Relaxed point defects in Tl2ThBr6 (P21/c)

Each is one defect in a periodic cell, named by the atoms that it adds and removes. Nearby atoms may have rearranged, and its site needn't be the most stable one. Unless it was free, the lattice is the bulk crystal's, which may come from another functional.

Se in place of one Br atom (Br35SeTh6Tl12, charge -1), loosely relaxed in r2SCAN+rVV10:
54
Lattice="7.3929 -8.1605 -0.2994 6.6718 0 -10.8402 8.1141 8.1605 10.2414" pbc="T T T"
Tl 14.665 -4.966 -8.693
Br 11.338 -3.964 -8.52
Tl 10.214 -0.636 -8.538
Br 6.091 0.127 -8.054
Br 15.756 -2.588 -6.412
Br 8.363 -2.578 -6.124
Br 9.39 1.613 -6.104
Th 10.776 -4.078 -5.773
Th 10.735 4.073 -5.71
Br 13.11 -5.61 -5.286
Br 12.165 -1.647 -5.267
Br 4.69 -1.645 -4.943
Br 15.343 -0.156 -3.375
Tl 14.369 -3.367 -3.291
Br 7.959 -0.159 -3.069
Tl 11.132 0.706 -3.11
Br 10.197 -4.135 -2.982
Tl 7.007 -3.367 -2.973
Br 10.211 3.933 -2.933
Tl 3.527 0.858 -2.389
Br 12.413 -1.517 -0.995
Br 13.389 2.418 -1.041
Br 12.371 6.661 -0.975
Br 5.951 -5.716 -0.789
Br 5.075 -1.566 -0.693
Br 6.094 2.473 -0.699
Th 14.792 -0.009 -0.603
Th 7.437 -8.117 -0.307
Th 7.414 -0.007 -0.299
Br 17.159 1.515 -0.213
Br 16.113 5.662 -0.222
Br 16.16 -2.447 -0.15
Br 8.841 -2.41 0.131
Br 9.807 1.496 0.101
Se 2.356 1.458 0.407
Tl 18.479 -0.711 1.871
Tl 15.208 3.382 2.048
Br 11.986 4.235 2.042
Br 11.991 -3.94 2.058
Tl 11.049 -0.74 2.196
Br 14.24 0.157 2.168
Tl 7.787 3.326 2.341
Br 6.859 0.147 2.468
Br 17.43 1.684 4.045
Br 10.061 1.644 4.369
Br 9.047 5.583 4.415
Th 11.437 4.098 4.821
Br 12.825 -1.638 5.234
Br 13.808 2.562 5.199
Br 6.458 2.578 5.517
Br 15.958 -0.165 7.115
Tl 11.902 0.719 7.493
Br 10.873 3.901 7.588
Tl 7.689 4.839 7.672

Se in place of one Br atom (Br35SeTh6Tl12, charge +1), loosely relaxed in r2SCAN+rVV10:
54
Lattice="7.3929 -8.1605 -0.2994 6.6718 0 -10.8402 8.1141 8.1605 10.2414" pbc="T T T"
Se 12.789 -6.969 -8.607
Br 11.582 -4.409 -8.56
Br 6.69 -0.954 -8.325
Tl 10.618 -0.727 -8.198
Br 15.812 -2.55 -6.254
Br 8.592 -2.798 -6.207
Br 9.41 1.564 -6.201
Th 10.927 -4.358 -5.71
Th 10.778 4.043 -5.698
Br 12.206 -1.834 -5.401
Br 13.297 -5.751 -5.126
Br 4.785 -1.645 -5.128
Br 15.153 -0.147 -3.44
Tl 7.151 -3.206 -3.21
Tl 11.247 0.613 -3.161
Tl 14.492 -3.432 -3.139
Br 7.999 -0.073 -3.126
Br 10.241 -4.389 -2.973
Br 10.311 3.816 -2.923
Tl 3.814 0.566 -2.754
Br 19.838 -1.476 -1.367
Br 5.887 -5.413 -1.131
Br 12.397 -1.593 -1.007
Br 13.395 2.41 -1.006
Br 5.973 2.4 -0.661
Br 5.086 -1.588 -0.628
Th 14.754 -0.047 -0.634
Th 7.119 -7.753 -0.423
Br 16.181 -2.494 -0.29
Th 7.454 -0.002 -0.341
Br 17.157 1.456 -0.267
Br 8.911 -2.422 -0.106
Br 9.82 1.524 0.067
Br 2.361 1.323 0.383
Tl 18.359 -0.813 1.781
Br 11.892 -3.957 2.027
Br 11.953 4.131 2.016
Tl 8.363 -4.604 2.191
Tl 11.011 -0.716 2.179
Br 14.258 0.001 2.172
Tl 15.089 3.084 2.208
Tl 7.775 3.368 2.257
Br 7.062 0.065 2.484
Br 17.497 1.461 4.102
Br 10.064 1.63 4.397
Br 9.041 5.574 4.415
Th 11.431 4.093 4.795
Br 12.881 -1.671 5.243
Br 13.815 2.542 5.189
Br 6.498 2.521 5.415
Br 16.127 -0.275 7.233
Tl 11.615 0.708 7.315
Tl 7.621 4.752 7.514
Br 10.826 3.989 7.574

Se in place of one Br atom (Br35SeTh6Tl12, charge +3), loosely relaxed in r2SCAN+rVV10:
54
Lattice="7.3929 -8.1605 -0.2994 6.6718 0 -10.8402 8.1141 8.1605 10.2414" pbc="T T T"
Br 11.327 -4.13 -8.902
Tl 10.482 -0.712 -8.635
Br 5.874 0.146 -8.101
Se 13.526 -3.403 -8.008
Tl 14.62 -5.777 -7.885
Br 15.638 -2.573 -6.527
Br 8.667 -2.582 -6.36
Br 9.63 -6.416 -6.267
Br 9.394 1.579 -6.242
Th 11.087 -4.001 -5.875
Br 12.137 -1.424 -5.373
Br 13.321 -5.797 -5.16
Br 4.906 -1.746 -5.151
Br 15.192 -0.074 -3.408
Tl 7.172 -3.471 -3.33
Br 10.45 -4.221 -3.15
Tl 3.686 0.527 -3.183
Tl 14.285 -3.197 -3.09
Br 8.28 -0.347 -3.086
Br 10.11 3.999 -3.053
Tl 11.358 0.877 -2.989
Br 6.014 -5.658 -0.992
Br 12.412 6.661 -0.989
Br 12.353 -1.375 -0.885
Br 13.451 2.547 -0.94
Br 5.306 -1.592 -0.82
Br 5.761 2.53 -0.698
Th 14.819 0.072 -0.598
Th 7.36 0.313 -0.513
Br 16.101 -2.466 -0.296
Br 17.231 1.558 -0.243
Br 16.27 5.955 -0.188
Br 9.796 1.618 -0.024
Br 9.48 -6.34 0.511
Tl 18.137 -0.862 1.845
Br 11.944 -3.753 2.019
Tl 15.051 3.432 2.011
Br 11.813 4.14 1.994
Br 14.529 0.156 2.23
Tl 11.35 -0.367 2.296
Br 7.146 -0.01 2.277
Tl 7.82 3.426 2.37
Br 9.939 1.651 4.467
Br 9.033 5.588 4.488
Th 11.535 -3.945 4.779
Th 11.436 4.045 4.807
Br 13.804 2.473 5.089
Br 12.798 -1.506 5.231
Br 6.4 2.582 5.39
Br 16.02 -0.09 7.034
Tl 11.724 0.804 7.486
Br 10.972 4.052 7.612
Tl 7.813 4.787 7.601
Th 15.427 0.084 9.75

Se in place of one Br atom (Br35SeTh6Tl12, atomic moments summing to 0.7 μB), relaxed in r2SCAN+rVV10:
54
Lattice="7.3929 -8.1605 -0.2994 6.6718 0 -10.8402 8.1141 8.1605 10.2414" pbc="T T T"
Tl 10.28 -0.668 -8.661
Tl 14.582 -4.958 -8.58
Br 11.388 -3.633 -8.501
Br 6.063 0.084 -8.049
Br 15.734 -2.623 -6.426
Br 8.405 -2.449 -6.198
Br 9.41 1.548 -6.18
Th 10.771 -3.974 -5.726
Th 10.718 4.031 -5.73
Br 13.082 -5.574 -5.337
Br 12.198 -1.587 -5.199
Br 4.668 -1.634 -4.95
Br 15.389 -0.173 -3.366
Tl 14.409 -3.362 -3.261
Br 7.954 -0.14 -3.072
Tl 11.149 0.716 -3.054
Tl 6.963 -3.304 -3.025
Br 10.16 -4.155 -2.948
Br 10.2 3.902 -2.949
Tl 3.621 0.82 -2.58
Br 12.43 -1.51 -0.976
Br 13.407 2.42 -1.029
Br 12.326 6.611 -0.985
Br 5.034 -1.533 -0.77
Br 6.163 -5.698 -0.697
Br 6.042 2.44 -0.738
Th 14.817 -0.006 -0.598
Th 14.746 8.067 -0.58
Th 7.411 -0.008 -0.301
Br 17.198 1.52 -0.208
Br 16.144 5.621 -0.201
Br 16.157 -2.465 -0.149
Br 8.79 -2.432 0.177
Br 9.78 1.493 0.152
Se 2.442 1.371 0.488
Tl 18.389 -0.735 1.906
Br 11.984 -3.953 2.037
Br 11.954 4.232 2.044
Tl 15.156 3.367 2.07
Tl 11.104 -0.748 2.214
Br 14.289 0.148 2.181
Tl 7.771 3.33 2.359
Br 6.682 0.141 2.455
Br 17.463 1.78 4.004
Br 10.058 1.629 4.384
Br 9.032 5.572 4.44
Th 11.428 4.082 4.82
Br 12.803 -1.673 5.239
Br 13.825 2.576 5.192
Br 6.447 2.543 5.505
Br 15.982 -0.167 7.164
Tl 11.891 0.728 7.471
Br 10.904 3.897 7.597
Tl 7.697 4.783 7.591

Se in place of one Br atom (Br35SeTh6Tl12, charge +2, atomic moments summing to 0.7 μB), loosely relaxed in r2SCAN+rVV10:
54
Lattice="7.3929 -8.1605 -0.2994 6.6718 0 -10.8402 8.1141 8.1605 10.2414" pbc="T T T"
Se 12.915 -6.637 -8.596
Br 11.664 -4.216 -8.571
Br 6.767 -0.64 -8.28
Tl 10.669 -0.693 -8.177
Br 15.656 -2.769 -6.367
Br 8.578 -2.752 -6.287
Br 9.335 1.511 -6.121
Th 10.913 -4.289 -5.698
Th 10.741 3.974 -5.627
Br 12.172 -1.778 -5.328
Br 4.767 -1.642 -5.195
Br 13.248 -5.752 -5.091
Br 15.193 -0.266 -3.442
Tl 7.11 -3.238 -3.322
Br 7.989 -0.144 -3.06
Br 10.196 -4.38 -2.981
Tl 14.426 -3.504 -3.017
Tl 11.221 0.626 -3.018
Br 10.279 3.864 -2.861
Tl 3.859 0.558 -2.807
Br 5.825 -5.374 -1.195
Br 13.438 2.403 -1.068
Br 12.556 6.717 -1.014
Br 12.407 -1.621 -0.931
Br 5.039 -1.596 -0.606
Th 14.779 -0.055 -0.638
Br 5.996 2.312 -0.585
Th 7.153 -7.651 -0.512
Th 7.447 -0.108 -0.278
Br 17.19 1.441 -0.28
Br 16.24 -2.47 -0.2
Br 8.821 -2.627 0.042
Br 9.83 1.418 0.08
Br 2.402 1.381 0.306
Tl 18.399 -0.831 1.795
Br 11.929 4.157 1.956
Br 11.761 -4.108 2.055
Tl 15.085 3.129 2.123
Tl 8.586 -4.756 2.205
Tl 11.074 -0.745 2.226
Br 14.268 0.046 2.161
Tl 7.773 3.312 2.263
Br 7.107 0.011 2.542
Br 17.528 1.526 4.01
Br 9.041 5.603 4.349
Br 10.04 1.622 4.37
Th 11.419 4.08 4.743
Br 13.797 2.533 5.115
Br 12.774 -1.691 5.179
Br 6.467 2.488 5.453
Br 16.097 -0.165 7.158
Tl 11.592 0.715 7.316
Tl 7.654 4.809 7.438
Br 10.801 3.985 7.521
